Relaxed crystal structures

Li3Nb6O11 (P-3m1), relaxed in r2SCAN:
{"group": "P-3m1", "cell": {"a": 6.065, "c": 7.31}, "sites": [["Li", "1a", 0, 0, 0], ["Li", "2d", "1/3", "2/3", 0.0823], ["Nb", "6i", 0.1578, 0.8422, 0.6622], ["O", "2d", "1/3", "2/3", 0.8073], ["O", "3f", 0.5, 0, 0.5], ["O", "6i", 0.1554, 0.8446, 0.1836]]}

LiNb8O11 (P-3m1), relaxed in r2SCAN:
{"group": "P-3m1", "cell": {"a": 6.258, "c": 7.481}, "sites": [["Li", "1a", 0, 0, 0], ["Nb", "2d", "1/3", "2/3", 0.323], ["Nb", "6i", 0.1529, 0.8471, 0.6547], ["O", "2d", "1/3", "2/3", 0.7646], ["O", "3f", 0.5, 0, 0.5], ["O", "6i", 0.1614, 0.8386, 0.1867]]}

LiSc2Nb6O11 (P-3m1), relaxed in r2SCAN:
{"group": "P-3m1", "cell": {"a": 6.096, "c": 7.47}, "sites": [["Li", "1a", 0, 0, 0], ["Sc", "2d", "1/3", "2/3", 0.0815], ["Nb", "6i", 0.1525, 0.8475, 0.6504], ["O", "2d", "1/3", "2/3", 0.8133], ["O", "3f", 0.5, 0, 0.5], ["O", "6i", 0.1572, 0.8428, 0.1745]]}

LiNb8B3O8 (P-3m1), relaxed in r2SCAN:
{"group": "P-3m1", "cell": {"a": 6.349, "c": 7.396}, "sites": [["Li", "1a", 0, 0, 0], ["Nb", "2d", "1/3", "2/3", 0.3272], ["Nb", "6i", 0.1737, 0.8263, 0.6747], ["O", "2d", "1/3", "2/3", 0.8132], ["B", "3f", 0.5, 0, 0.5], ["O", "6i", 0.1502, 0.8498, 0.1837]]}

NaNb6O5(BO3)2 (P-3m1), relaxed in r2SCAN:
{"group": "P-3m1", "cell": {"a": 5.903, "c": 8.096}, "sites": [["Na", "1a", 0, 0, 0], ["B", "2d", "1/3", "2/3", 0.2036], ["Nb", "6i", 0.157, 0.843, 0.6433], ["O", "2d", "1/3", "2/3", 0.7753], ["O", "3f", 0.5, 0, 0.5], ["O", "6i", 0.1965, 0.8035, 0.2082]]}

InNb6O5(BO3)2 (P-3m1), relaxed in r2SCAN:
{"group": "P-3m1", "cell": {"a": 5.953, "c": 8.815}, "sites": [["In", "1a", 0, 0, 0], ["B", "2d", "1/3", "2/3", 0.2376], ["Nb", "6i", 0.1567, 0.8433, 0.6316], ["O", "2d", "1/3", "2/3", 0.7504], ["O", "3f", 0.5, 0, 0.5], ["O", "6i", 0.1986, 0.8014, 0.2395]]}

Be2InNb6O11 (P-3m1), relaxed in r2SCAN:
{"group": "P-3m1", "cell": {"a": 5.935, "c": 9.18}, "sites": [["In", "1a", 0, 0, 0], ["Be", "2d", "1/3", "2/3", 0.2349], ["Nb", "6i", 0.1564, 0.8436, 0.6302], ["O", "2d", "1/3", "2/3", 0.7452], ["O", "3f", 0.5, 0, 0.5], ["O", "6i", 0.1801, 0.8199, 0.246]]}

CsNb6O5(BO3)2 (P-3m1), relaxed in r2SCAN:
{"group": "P-3m1", "cell": {"a": 5.929, "c": 9.648}, "sites": [["Cs", "1a", 0, 0, 0], ["B", "2d", "1/3", "2/3", 0.2586], ["Nb", "6i", 0.1567, 0.8433, 0.6202], ["O", "2d", "1/3", "2/3", 0.7315], ["O", "3f", 0.5, 0, 0.5], ["O", "6i", 0.1977, 0.8023, 0.259]]}

CsNb2Ir17 (P-3m1), relaxed in r2SCAN:
{"group": "P-3m1", "cell": {"a": 5.392, "c": 15.525}, "sites": [["Cs", "1a", 0, 0, 0], ["Nb", "2d", "1/3", "2/3", 0.3563], ["Ir", "6i", 0.1656, 0.8344, 0.6424], ["Ir", "2d", "1/3", "2/3", 0.7802], ["Ir", "3f", 0.5, 0, 0.5], ["Ir", "6i", 0.1692, 0.8308, 0.2154]]}
